Relaxed crystal structures

HgCrF6 (R-3), relaxed in PBE:
{"group": "R-3", "cell": {"a": 5.382, "c": 14.362}, "sites": [["Hg", "3a", 0, 0, 0], ["Cr", "3b", 0, 0, 0.5], ["F", "18f", -0.0075, 0.2753, 0.4256]]}

HgMnCrF6 (P42/mmc), relaxed in PBE:
{"group": "P4_2/mmc", "cell": {"a": 5.739, "c": 8.158}, "sites": [["Hg", "2e", 0, 0, 0.25], ["Mn", "2c", 0, 0.5, 0], ["Cr", "2d", 0, 0.5, 0.5], ["F", "4i", 0, 0.5, 0.2616], ["F", "8q", 0.257, 0.2357, 0]]}

Ni3Cr2F12 (R-3), relaxed in PBE:
{"group": "R-3", "cell": {"a": 5.07, "c": 26.842}, "sites": [["Ni", "3a", 0, 0, 0], ["Ni", "6c", 0, 0, 0.1659], ["Cr", "6c", 0, 0, 0.4133], ["F", "18f", 0.3211, -0.0062, 0.4593], ["F", "18f", 0.323, 0.2957, 0.3771]]}

CrF3 (R-3c), relaxed in PBE:
{"group": "R-3c", "cell": {"a": 5.116, "c": 13.299}, "sites": [["Cr", "6b", 0, 0, 0], ["F", "18e", 0.6056, 0, 0.25]]}

LiCrF4 (I41md), relaxed in PBE:
{"group": "I4_1md", "cell": {"a": 6.539, "c": 6.128}, "sites": [["Cr", "4a", 0, 0, 0], ["Li", "4a", 0, 0, 0.4722], ["F", "8b", 0, 0.3004, 0.0025], ["F", "8b", 0, 0.3029, 0.4703]]}

CaCrF4 (I41md), relaxed in PBE:
{"group": "I4_1md", "cell": {"a": 7.424, "c": 6.647}, "sites": [["Cr", "4a", 0, 0, 0], ["Ca", "4a", 0, 0, 0.4958], ["F", "8b", 0, 0.3228, 0.0255], ["F", "8b", 0, 0.3109, 0.4751]]}
